Relaxed structures: amorphous SiO2/HfO2 with an oxide layer of 75% Bi and 25% Sn

Each slab has the added oxide between SiO2 below and HfO2 above. Learned potentials melted, quenched and relaxed it. DFT then relaxed only its middle, for up to 12 steps.

A slab (Bi6Hf24O109Si24Sn2), relaxed in r2SCAN:
165
Lattice="10.5 0 0 0 10.5 0 0 0 30" pbc="T T F"
O 7.487 4.775 5.359
O 4.785 4.361 5.468
O 6.222 2.207 5.631
O 2.153 3.563 5.828
O 9.976 4.324 5.792
O 9.567 6.902 5.824
Si 6.265 3.812 5.917
O 1.538 8.068 6.044
O 0.274 1.742 6.118
Si 8.825 5.439 6.122
O 9.984 9.557 6.213
O 6.051 10.086 6.191
O 8.296 1.01 6.284
Si 0.625 3.317 6.362
Si 3.409 4.463 6.351
O 2.889 5.972 6.372
O 4.306 8.141 6.448
Si 6.728 1.001 6.615
Si 10.488 8.053 6.562
Si 9.77 0.587 6.705
Si 2.859 7.511 6.812
Si 5.507 8.925 7.194
O 6.395 3.799 7.537
O 8.242 5.737 7.608
O 6.797 7.999 7.632
O 0.604 3.731 7.916
O 3.838 4.085 7.885
O 6.477 1.127 8.242
O 0.049 7.833 8.213
O 9.853 0.628 8.312
Si 7.15 6.618 8.425
O 2.609 7.785 8.396
Si 5.287 4.387 8.547
O 4.895 9.647 8.512
O 5.663 5.964 8.613
Si 1.304 8.196 9.232
Si 5.855 0.124 9.381
Si 0.775 3.323 9.453
O 1.272 9.779 9.489
Si 0.29 0.533 9.633
O 1.299 1.815 9.622
O 7.728 6.878 9.908
O 5.386 3.784 10.002
O 7.085 9.843 10.1
O 1.518 4.52 10.312
O 9.909 3.449 10.397
O 4.945 0.806 10.584
O 1.441 7.536 10.707
O 9.885 0.466 10.971
O 7.157 2.074 11.023
Si 6.4 3.535 11.205
O 9.764 5.93 11.223
Si 8.171 6.125 11.248
Si 0.18 4.607 11.288
O 7.428 4.695 11.459
Sn 8.117 0.03 11.618
Si 5.747 1.425 11.855
Si 2.052 7.826 12.189
O 3.671 7.63 12.289
O 5.368 2.934 12.364
O 7.752 6.861 12.585
O 1.704 9.319 12.713
O 6.514 0.45 12.831
O 0.536 4.282 12.818
O 8.547 9.265 13.043
O 1.411 6.746 13.246
O 5.931 8.414 13.494
Si 7.53 8.122 13.582
Si 4.51 7.625 13.699
Si 1.028 5.34 13.977
O 4.789 6.121 14.188
O 3.067 0.896 14.79
O 2.243 4.671 14.786
O 3.71 8.509 14.833
Bi 1.943 9.65 14.759
O 10.218 5.599 14.913
Bi 7.829 5.287 15.09
O 7.902 7.619 15.06
O 5.977 4.112 15.524
Sn 4.067 4.807 15.556
O 6.806 0.953 16.311
Si 3.144 1.44 16.354
O 3.947 2.873 16.413
O 8.354 3.325 16.458
Bi 5.798 9.663 16.506
Bi 10.127 7.164 16.656
O 1.649 1.194 16.971
Hf 6.471 2.824 16.987
O 8.415 5.966 17.033
O 4.201 0.403 17.127
Bi 10.432 3.459 17.058
O 4.416 5.851 17.127
O 0.924 5.659 17.269
O 10.083 1.942 18.66
O 6.631 4.256 18.653
O 6.04 9.6 18.719
O 6.07 1.84 18.791
O 9.86 4.456 18.942
O 9.85 7.066 18.885
O 10.119 9.762 18.864
Bi 8.228 0.523 18.964
O 2.947 1.835 19.042
O 6.33 6.867 18.974
O 2.764 7.084 18.968
O 2.825 9.802 19.047
O 2.784 4.546 19.07
Hf 4.442 5.911 19.098
Hf 1.23 0.634 19.157
Hf 8.06 5.831 19.195
Hf 1.17 5.853 19.326
Hf 4.507 0.585 19.36
Hf 6.346 3.189 20.445
Hf 6.313 8.353 20.444
O 8.139 2.063 20.509
Hf 2.902 3.187 20.527
Hf 9.889 3.152 20.52
Hf 2.805 8.448 20.516
Hf 9.879 8.488 20.472
O 1.093 2.038 20.693
O 4.562 7.335 20.681
O 8.123 7.316 20.655
O 4.723 4.592 20.79
O 1.047 7.324 20.779
O 8.075 9.821 20.798
O 4.655 2.043 20.853
O 8.071 4.597 20.888
O 1.093 9.878 20.946
O 1.041 4.574 20.96
O 4.652 9.832 20.955
O 2.856 3.463 22.596
O 6.359 3.46 22.594
O 9.854 3.462 22.593
O 2.861 8.713 22.6
O 6.354 8.712 22.593
O 9.855 8.711 22.596
O 2.856 0.741 22.792
O 6.354 0.74 22.793
O 9.856 0.738 22.79
O 2.857 5.991 22.79
O 6.357 5.989 22.788
O 9.857 5.99 22.79
Hf 1.106 4.878 23.078
Hf 4.606 4.877 23.076
Hf 8.105 4.877 23.077
Hf 1.106 10.128 23.081
Hf 4.605 10.126 23.081
Hf 8.104 10.127 23.078
Hf 2.856 2.214 24.18
Hf 6.356 2.214 24.181
Hf 9.855 2.215 24.178
Hf 2.858 7.462 24.182
Hf 6.357 7.463 24.178
Hf 9.857 7.463 24.181
O 1.105 1.069 24.605
O 4.604 1.067 24.607
O 8.106 1.068 24.603
O 1.103 3.51 24.551
O 4.607 3.509 24.552
O 8.106 3.511 24.554
O 1.107 6.318 24.605
O 4.608 6.316 24.603
O 8.107 6.318 24.602
O 1.105 8.759 24.556
O 4.609 8.758 24.558
O 8.103 8.76 24.553

A slab (Bi6Hf24O109Si24Sn2), relaxed in r2SCAN:
165
Lattice="10.5 0 0 0 10.5 0 0 0 30" pbc="T T F"
O 8.751 1.072 5.487
O 0.899 1.515 5.603
O 9.747 3.645 5.694
O 7.981 8.925 5.764
O 6.188 0.344 5.964
O 3.649 1.097 6.018
O 9.071 6.394 5.97
Si 9.928 2.061 6.074
Si 7.746 10.481 6.204
O 7.373 4.471 6.343
Si 8.949 4.845 6.476
Si 2.13 1.106 6.602
Si 8.864 7.868 6.645
O 10.311 8.581 6.724
Si 5.07 1.144 6.816
O 5.533 2.681 6.983
O 1.906 10.106 7.178
Si 6.373 3.944 7.493
O 9.815 1.931 7.703
O 2.064 2.247 7.735
O 8.029 0.079 7.809
O 5.334 5.141 7.834
Si 0.784 9.171 7.862
O 9.45 4.824 8.033
O 8.181 7.773 8.13
O 4.922 0.519 8.317
O 1.421 7.861 8.547
Si 9.256 0.728 8.642
O 7.304 3.575 8.787
O 10.433 10.126 8.874
O 3.167 4.187 8.983
Si 4.35 5.271 9.103
Si 2.384 2.801 9.198
O 3.718 6.763 9.182
Si 8.494 4.577 9.313
O 7.601 5.861 9.627
Si 2.193 7.115 9.734
Si 7.915 7.425 9.664
Si 4.708 0.873 9.884
O 8.702 1.405 10.01
O 3.381 1.797 9.973
O 1.11 3.114 10.094
O 1.35 5.813 10.227
O 6.088 1.542 10.312
O 9.522 4.424 10.537
O 5.129 4.885 10.497
O 6.631 8.038 10.473
O 9.226 7.74 10.581
Si 0.608 4.485 10.798
O 2.193 8.203 10.923
Si 7.485 1.865 11.014
O 4.425 10.27 11.061
O 7.306 3.465 11.405
Si 6.137 4.582 11.739
Si 6.567 7.548 12.043
O 6.888 5.968 12.167
Si 9.346 7.841 12.207
Si 1.687 8.862 12.298
O 7.783 1.074 12.392
O 0.915 4.369 12.367
O 2.19 10.409 12.423
Si 3.79 0.304 12.479
O 0.083 8.872 12.522
O 5.123 7.722 12.728
O 4.181 1.78 12.841
O 7.847 8.302 12.762
O 9.706 6.472 12.951
O 5.394 4.114 13.075
O 2.508 8.004 13.435
Si 0.763 3.712 13.816
Si 4.067 8.268 13.821
O 4.306 9.906 13.784
O 10.071 2.634 14.003
O 2.109 2.858 14.14
Bi 8.057 1.982 14.224
Hf 4.178 3.163 14.333
O 0.717 4.838 14.998
O 3.664 4.975 15.059
Bi 9.954 6.565 15.079
O 8.825 0.3 15.213
O 4.406 7.975 15.344
Bi 1.479 1.192 15.573
O 8.434 4.995 15.734
O 3.704 1.594 15.841
O 5.767 3.45 15.803
Bi 6.386 5.582 15.968
O 6.071 0.587 16.194
O 2.377 9.786 16.421
Hf 4.447 9.754 16.387
O 1.482 7.069 16.55
O 8.747 8.05 16.641
Sn 7.764 9.801 16.552
Bi 2.464 5.13 16.705
O 1.278 2.825 17.027
O 6.126 8.737 17.11
Hf 5.408 2.208 17.338
Bi 9.304 3.49 17.49
Sn 1.823 8.465 17.849
O 10.229 5.389 18.046
O 7.114 6.096 17.963
O 4.306 5.996 18.108
O 8.028 0.264 18.223
O 7.072 2.954 18.193
O 3.962 3.371 18.18
O 3.883 8.648 18.165
O 0.917 0.652 18.264
O 4.085 0.76 18.357
Hf 8.954 7.08 18.488
Hf 2.375 2.102 18.631
O 10.423 8.591 18.717
Hf 5.664 7.455 18.783
O 7.658 8.188 19.431
O 9.271 3.552 19.703
O 1.96 3.631 19.778
Hf 3.944 4.943 19.843
O 2.096 8.945 19.864
Hf 3.797 9.992 19.93
Hf 0.418 10.237 19.903
Hf 0.423 4.987 20.037
Hf 7.395 10.119 19.967
O 5.548 9.154 20.07
Hf 7.219 3.076 20.221
O 5.52 3.826 20.346
O 2.237 0.947 20.428
O 6.172 1.245 20.376
O 2.154 6.072 20.378
O 9.452 6.348 20.402
O 5.335 6.404 20.443
O 9.176 0.642 20.504
O 0.458 4.961 22.091
O 3.95 4.954 22.089
O 7.451 4.955 22.087
O 0.45 10.211 22.086
O 3.951 10.206 22.084
O 7.455 10.204 22.085
O 0.453 2.239 22.277
O 3.953 2.232 22.281
O 7.455 2.231 22.28
O 0.454 7.487 22.28
O 3.953 7.481 22.283
O 7.454 7.481 22.281
Hf 2.201 1.12 22.567
Hf 5.702 1.118 22.568
Hf 9.205 1.119 22.57
Hf 2.203 6.368 22.575
Hf 5.703 6.367 22.572
Hf 9.205 6.37 22.571
Hf 0.454 3.704 23.672
Hf 3.952 3.703 23.672
Hf 7.454 3.703 23.67
Hf 0.454 8.957 23.67
Hf 3.954 8.954 23.669
Hf 7.455 8.954 23.67
O 5.701 4.996 24.044
O 9.2 4.997 24.042
O 2.201 10.249 24.039
O 5.703 10.247 24.041
O 9.201 10.247 24.045
O 2.201 2.555 24.096
O 5.703 2.555 24.095
O 9.205 2.555 24.098
O 2.203 4.998 24.051
O 2.203 7.808 24.099
O 5.704 7.806 24.095
O 9.205 7.806 24.098

A slab (Bi6Hf24O109Si24Sn2), relaxed in r2SCAN:
165
Lattice="10.5 0 0 0 10.5 0 0 0 30" pbc="T T F"
O 8.5 3.417 5.046
O 6.526 1.433 5.565
Si 7.221 2.867 5.966
O 3.839 0.305 6.134
O 5.876 3.805 6.179
Si 9.366 3.855 6.436
Si 5.399 0.698 6.531
O 9.153 5.465 6.588
O 0.466 3.497 6.656
O 6.089 9.77 6.799
O 1.533 9.385 6.985
Si 2.679 0.043 7.282
O 8.234 2.994 7.318
O 3.312 3.668 7.279
O 7.688 7.738 7.376
O 1.906 1.447 7.514
Si 4.943 3.433 7.489
Si 1.785 3.06 7.581
O 5.182 1.82 7.721
Si 8.811 6.591 7.709
O 10.291 7.312 7.901
Si 6.584 8.789 7.966
Si 1.046 8.331 8.164
O 2.461 7.602 8.608
O 5.242 8.067 8.589
O 3.459 9.999 8.628
O 5.672 4.279 8.669
O 8.081 5.749 8.906
O 7.314 9.8 9.015
O 1.367 3.552 9.077
Si 3.756 8.474 9.16
O 0.505 9.265 9.378
Si 6.892 4.848 9.622
O 7.64 3.785 10.613
Si 7.366 9.822 10.619
Si 1.264 3.565 10.68
O 3.862 8.463 10.786
O 6.362 5.695 10.917
Si 10.417 9.091 10.864
O 8.874 9.493 11.021
O 0.668 4.994 11.147
O 6.723 0.722 11.152
O 0.313 2.342 11.155
O 6.491 8.616 11.266
O 2.687 3.326 11.388
O 0.171 7.587 11.377
O 0.667 10.228 11.751
Si 5.024 8.61 11.922
Si 7.443 4.832 11.981
O 8.772 5.837 11.996
Si 10.363 6.106 11.997
Si 0.231 1.21 12.301
Si 5.763 1.02 12.431
O 4.797 2.298 12.38
O 4.28 4.984 12.543
O 4.905 10.12 12.623
Si 3.674 3.486 12.664
O 9.196 1.162 12.782
O 7.912 3.548 13.044
O 4.832 7.534 13.102
O 6.65 5.558 13.395
O 1.236 1.439 13.541
Si 8.193 2.086 13.627
Si 5.069 5.96 13.567
O 0.252 6.099 13.571
O 6.766 1.235 13.713
Bi 2.428 10.167 13.843
O 3.042 3.403 14.131
Bi 8.753 6.688 14.675
Bi 1.074 4.067 14.836
O 8.742 2.292 15.128
O 4.642 5.763 15.103
O 0.962 9.415 15.063
O 3.653 0.5 15.277
O 9.637 5.23 15.813
Bi 6.613 3.756 15.91
O 1.983 5.628 16.037
Bi 5.444 10.355 16.024
O 9.669 7.976 16.225
O 7.114 5.909 16.429
Si 0.161 9.299 16.439
O 9.796 0.135 16.745
O 5.904 1.759 16.662
Sn 3.721 5.543 16.949
Sn 9.593 2.069 16.952
O 0.723 3.216 17.007
O 4.79 3.925 17.329
O 8.091 3.342 17.437
Bi 0.162 6.308 17.425
O 1.11 8.737 17.643
O 4.942 6.93 17.691
Si 6.575 6.605 17.788
O 4.495 0.02 17.896
O 7.333 8.012 17.971
Hf 4.691 2.116 18.388
O 2.447 5.183 18.813
O 2.759 2.402 18.944
O 9.796 2.216 19.032
O 6.867 5.523 19.046
Hf 1.113 3.441 19.296
O 9.88 4.836 19.267
O 9.834 7.504 19.31
O 6.387 2.603 19.366
O 6.516 10.282 19.448
Hf 8.117 3.575 19.507
Hf 4.526 9.179 19.486
O 9.769 9.983 19.477
O 2.631 10.215 19.51
O 3.061 7.736 19.668
Hf 1.115 8.792 19.716
Hf 8.045 8.777 19.711
O 5.875 7.829 20.143
O 4.538 1.826 20.564
Hf 2.742 6.024 20.691
O 1.025 2.068 20.847
Hf 9.822 0.879 20.871
Hf 2.758 1.018 20.946
Hf 6.423 1.063 20.94
Hf 9.844 6.155 20.861
O 8.193 2.097 20.975
Hf 6.418 6.178 20.987
O 1.185 4.676 21.132
O 1.075 7.198 21.07
O 8.162 7.285 21.114
O 8.062 4.769 21.257
O 4.573 5.302 21.251
O 4.549 9.999 21.32
O 1.012 10.062 21.366
O 8.085 10.098 21.378
O 2.833 3.045 22.928
O 6.33 3.049 22.931
O 9.836 3.053 22.927
O 2.835 8.297 22.92
O 6.334 8.3 22.924
O 9.834 8.302 22.928
O 2.836 0.323 23.122
O 6.336 0.328 23.117
O 9.836 0.329 23.114
O 2.834 5.571 23.116
O 6.336 5.575 23.119
O 9.833 5.579 23.125
Hf 1.081 4.46 23.41
Hf 4.584 4.456 23.41
Hf 8.085 4.463 23.412
Hf 1.085 9.711 23.406
Hf 4.586 9.71 23.406
Hf 8.086 9.711 23.407
Hf 2.835 1.794 24.513
Hf 6.336 1.794 24.512
Hf 9.836 1.796 24.509
Hf 2.836 7.044 24.503
Hf 6.335 7.047 24.507
Hf 9.835 7.049 24.513
O 1.083 0.645 24.935
O 4.588 0.647 24.934
O 8.086 0.646 24.934
O 1.081 3.088 24.885
O 4.58 3.089 24.889
O 8.087 3.087 24.882
O 1.087 5.898 24.936
O 4.585 5.898 24.93
O 8.083 5.899 24.941
O 1.087 8.339 24.879
O 4.584 8.339 24.878
O 8.084 8.341 24.88

A slab (Bi6Hf24O109Si24Sn2), relaxed in r2SCAN:
165
Lattice="10.5 0 0 0 10.5 0 0 0 30" pbc="T T F"
O 1.021 2.878 5.481
O 8.848 3.365 5.46
O 9.662 0.844 5.611
O 3.728 3.622 5.646
O 8.934 8.699 5.608
O 1.872 5.429 5.668
O 8.555 5.945 5.69
O 5.6 1.878 5.949
O 6.349 4.383 5.942
Si 10.038 2.383 6
Si 2.183 3.877 6.076
Si 7.954 4.515 6.207
O 3.03 7.819 6.295
Si 8.817 10.15 6.343
Si 5.149 3.364 6.394
Si 9.135 7.288 6.41
O 4.617 9.996 6.463
O 7.244 10.468 6.46
Si 1.817 6.752 6.623
O 0.26 7.228 6.587
Si 5.798 0.552 6.839
Si 4.233 8.568 7.13
O 5.679 7.827 7.325
O 10.024 2.492 7.628
O 2.139 3.711 7.697
O 8.171 4.303 7.822
O 8.223 7.359 7.768
O 9.385 9.998 7.844
O 4.959 3.397 8.022
O 2.187 6.271 8.134
O 5.723 0.973 8.421
Si 6.803 7.678 8.494
Si 9.48 3.697 8.57
O 3.749 8.803 8.644
O 1.15 9.013 8.641
O 0.044 4.913 8.673
Si 1.66 4.864 8.729
Si 10.202 9.527 9.125
Si 5.386 2.37 9.196
O 6.253 6.356 9.27
Si 2.489 9.111 9.575
O 7.084 8.794 9.664
O 6.675 2.91 10.029
O 9.447 2.955 9.999
O 10.209 0.334 10.081
O 9.59 8.355 10.079
O 2.131 4.617 10.236
O 2.505 0.025 10.338
O 4.223 2.228 10.324
O 2.473 8.002 10.769
Si 9.742 1.644 10.901
Si 6.179 6.386 10.88
Si 8.167 8.354 10.867
O 5.784 4.943 11.438
O 7.646 6.894 11.364
O 5.028 7.419 11.373
Si 6.684 3.59 11.515
O 8.384 1.419 11.751
O 0.49 1.886 11.931
Si 4.111 2.357 11.945
Si 2.092 4.698 11.863
Si 3.502 7.433 11.879
O 8.082 3.994 12.132
O 8.244 9.252 12.187
Bi 1.772 0.147 12.284
O 2.938 6.011 12.306
O 3.042 3.478 12.378
O 5.686 2.624 12.453
O 0.628 4.814 12.515
O 3.635 1.023 12.722
Bi 7.133 0.332 12.947
O 3.469 8.394 13.204
Bi 9.609 3.716 13.515
O 8.322 0.991 14.604
O 8.361 5.115 14.593
Sn 2.724 7.735 14.91
O 1.449 9.159 15.035
O 2.916 5.813 15.057
O 6.075 0.988 15.976
Sn 7.172 4.586 15.99
Si 7.663 1.308 16.071
O 5.256 3.811 16.158
O 5.949 6.232 16.209
O 0.85 1.466 16.306
Bi 4.294 1.976 16.536
O 7.945 2.835 16.591
Hf 3.988 5.438 16.65
O 0.012 4.661 16.682
O 3.731 7.726 16.654
Bi 0.278 9.911 16.673
O 9.246 7.155 16.921
O 2.797 3.798 17.023
O 8.359 0.375 17.206
Hf 0.974 3.032 17.397
Si 10.365 6.102 17.414
O 1.302 6.871 17.487
Bi 7.205 7.376 17.649
O 7.557 5.23 17.913
O 2.004 9.742 18.127
Hf 2.841 7.832 18.469
O 4.594 1.891 18.744
O 4.005 6.045 18.703
O 9.868 2.544 18.917
O 9.905 9.587 18.948
O 1.883 2.093 18.981
O 9.94 5.581 18.955
O 4.22 9.259 19.144
Hf 8.512 0.561 19.226
Hf 3.086 0.515 19.414
Hf 8.335 4.005 19.365
O 7.339 2.204 19.657
O 6.395 7.279 19.829
O 7.07 9.963 19.852
O 1.569 7.568 20.147
O 6.57 4.403 20.304
Hf 5.506 2.504 20.517
Hf 5.087 5.8 20.469
Hf 0.603 2.342 20.607
Hf 5.549 9.036 20.603
Hf 0.334 9.198 20.617
O 1.427 4.159 20.653
Hf 0.448 5.871 20.671
O 1.668 0.379 20.819
O 4.491 0.62 21.021
O 9.579 0.646 21.029
O 4.232 3.981 21.057
O 9.394 4.135 21.066
O 9.676 7.572 21.127
O 4.212 7.502 21.161
O 0.202 2.313 22.71
O 5.455 2.316 22.729
O 0.203 5.808 22.713
O 5.453 5.815 22.729
O 0.203 9.314 22.712
O 5.455 9.31 22.728
O 2.927 2.312 22.916
O 8.174 2.309 22.913
O 2.928 5.809 22.919
O 8.173 5.811 22.907
O 2.929 9.314 22.918
O 8.174 9.309 22.904
Hf 4.043 0.563 23.211
Hf 9.291 0.56 23.19
Hf 4.045 4.06 23.215
Hf 9.291 4.061 23.192
Hf 4.046 7.562 23.212
Hf 9.293 7.56 23.191
Hf 1.45 2.31 24.299
Hf 6.71 2.308 24.311
Hf 1.454 5.807 24.301
Hf 6.71 5.81 24.308
Hf 1.454 9.311 24.299
Hf 6.712 9.307 24.306
O 0.158 0.566 24.665
O 2.599 0.561 24.732
O 5.414 0.563 24.683
O 7.858 0.554 24.725
O 0.16 4.06 24.666
O 2.602 4.058 24.736
O 5.416 4.064 24.688
O 7.858 4.061 24.724
O 0.161 7.561 24.666
O 2.601 7.56 24.728
O 5.414 7.562 24.688
O 7.859 7.56 24.722

A slab (Bi6Hf24O109Si24Sn2), relaxed in r2SCAN:
165
Lattice="10.5 0 0 0 10.5 0 0 0 30" pbc="T T F"
O 0.058 4.29 5.376
O 0.013 8.662 5.368
O 8.322 10.027 5.447
O 9.067 2.102 5.484
O 1.52 6.485 5.619
O 8.272 7.332 5.641
O 2.605 4.09 5.741
O 2.578 8.879 5.707
O 6.614 1.457 5.765
O 8.034 4.657 5.838
Si 9.26 3.594 6.045
Si 9.034 8.709 6.017
Si 8.101 0.973 6.12
Si 1.323 4.971 6.115
Si 1.286 8.006 6.096
O 4.821 10.1 6.131
O 4.25 2.17 6.225
O 4.728 7.453 6.262
Si 5.319 1.043 6.621
O 4.949 4.838 6.563
Si 8.076 6.075 6.645
Si 3.943 8.838 6.558
Si 3.852 3.66 6.653
Si 5.199 6.271 7.268
O 6.773 6.34 7.529
O 9.126 8.83 7.642
O 8.233 0.871 7.743
O 9.481 3.463 7.662
O 1.112 4.947 7.744
O 9.29 6.03 7.726
O 1.049 8.034 7.709
O 3.565 8.89 8.137
O 5.707 0.946 8.211
O 3.523 3.583 8.213
Si 10.117 4.784 8.366
Si 10.39 8.672 8.644
O 4.507 6.543 8.715
Si 7.152 0.854 8.962
O 1.491 1.993 8.99
O 0.33 10.173 9.104
Si 2.384 3.276 9.268
Si 4.092 7.982 9.369
O 7.53 2.32 9.653
O 9.738 4.348 9.868
O 9.99 7.775 9.927
Si 0.681 0.926 10.028
O 7.329 10.176 9.989
O 5.385 8.569 10.091
O 2.832 7.806 10.322
O 9.903 1.759 10.53
Si 8.808 2.963 10.461
O 2.439 4.052 10.614
Bi 8.326 6.637 10.848
Si 6.406 9.364 11.095
O 1.736 0.55 11.172
O 8.165 3.613 11.761
O 7.45 8.336 11.786
Si 2.788 7.502 11.911
Si 1.883 4.607 12.15
O 1.818 6.22 12.08
O 5.644 10.36 12.059
O 0.477 3.953 12.34
O 4.282 7.148 12.379
O 9.226 6.166 12.613
O 2.158 8.805 12.612
Si 1.887 10.436 12.712
O 2.961 4.13 13.234
Sn 9.271 4.22 13.345
O 0.451 0.016 13.419
Bi 5.025 1.383 13.43
Bi 9.772 8.754 13.388
O 3.074 0.682 13.461
O 6.097 5.629 13.686
Si 4.987 6.787 13.823
O 9.493 2.416 14.032
O 5.563 8.143 14.435
O 8.438 9.934 14.479
O 3.781 6.136 14.739
Si 3.327 4.558 14.801
O 8.467 4.959 15.049
O 4.594 3.603 15.139
O 5.445 0.325 15.171
O 10.396 7.985 15.282
Hf 6.426 4.586 15.42
Hf 6.872 9.12 15.617
Bi 9.427 1.162 15.699
O 7.07 2.7 15.662
O 2.106 4.408 15.833
O 0.739 10.327 16.289
O 7.859 7.595 16.406
Bi 9.482 6.202 16.636
Si 0.553 8.783 16.578
O 7.549 0.136 16.812
Sn 6.097 1.472 16.828
O 1.9 7.933 16.915
Bi 3.615 9.513 16.855
O 6.103 5.539 17.025
O 5.57 8.662 17.246
O 4.416 0.901 17.733
Hf 2.066 4.149 17.834
O 1.336 2.31 17.856
O 10.241 8.4 17.965
Hf 6.658 7.134 18.203
O 3.878 3.57 18.444
O 3.059 5.946 18.374
O 0.554 5.502 18.516
O 8.352 5.947 18.521
O 6.543 2.309 18.573
O 3.241 8.926 18.894
Hf 1.702 7.287 18.99
O 9.357 0.657 19.058
O 7.576 8.544 19.362
Hf 0.734 1.491 19.531
O 9.901 3.267 19.508
Hf 4.451 1.936 19.581
Hf 8.187 2.246 19.676
O 5.291 6.962 19.694
Hf 9.436 9.082 19.865
Hf 4.009 5.17 20.036
Hf 9.472 5.327 20.077
Hf 4.787 8.956 20.213
O 5.644 0.26 20.325
O 2.698 1.247 20.263
O 10.471 7.307 20.306
O 2.283 4.081 20.424
O 0.716 10.087 20.403
O 5.16 3.51 20.587
O 7.809 4.027 20.661
O 2.633 6.772 20.768
O 8.313 1.366 21.463
O 0.449 1.889 21.644
O 3.482 9.404 21.664
O 0.169 5.089 21.799
O 8.449 6.193 21.858
O 8.621 9.023 21.914
O 5.032 5.407 21.974
O 5.937 8.781 22.055
Hf 1.54 3.576 22.22
Hf 6.524 3.888 22.241
Hf 6.966 0.127 22.323
Hf 1.826 0.23 22.255
O 5.829 1.966 22.396
Hf 1.432 6.837 22.477
O 0.974 8.806 22.592
O 2.853 2.126 22.747
Hf 7.104 7.31 23.003
Hf 9.524 1.812 23.166
O 2.468 5.032 23.226
O 8.157 3.307 23.287
Hf 9.312 5.119 23.383
Hf 4.312 8.946 23.458
Hf 9.697 9.09 23.624
O 7.034 5.383 23.689
O 3.015 7.36 23.684
O 8.346 0.268 23.831
O 0.344 0.362 23.776
Hf 4.439 1.717 23.829
O 0.12 3.5 23.808
Hf 4.322 5.62 23.789
O 5.63 0.027 23.949
O 10.395 6.779 23.869
O 3.117 0.009 23.988
O 5.401 7.332 24.222
O 4.769 3.667 24.303
O 8.163 8.068 24.396
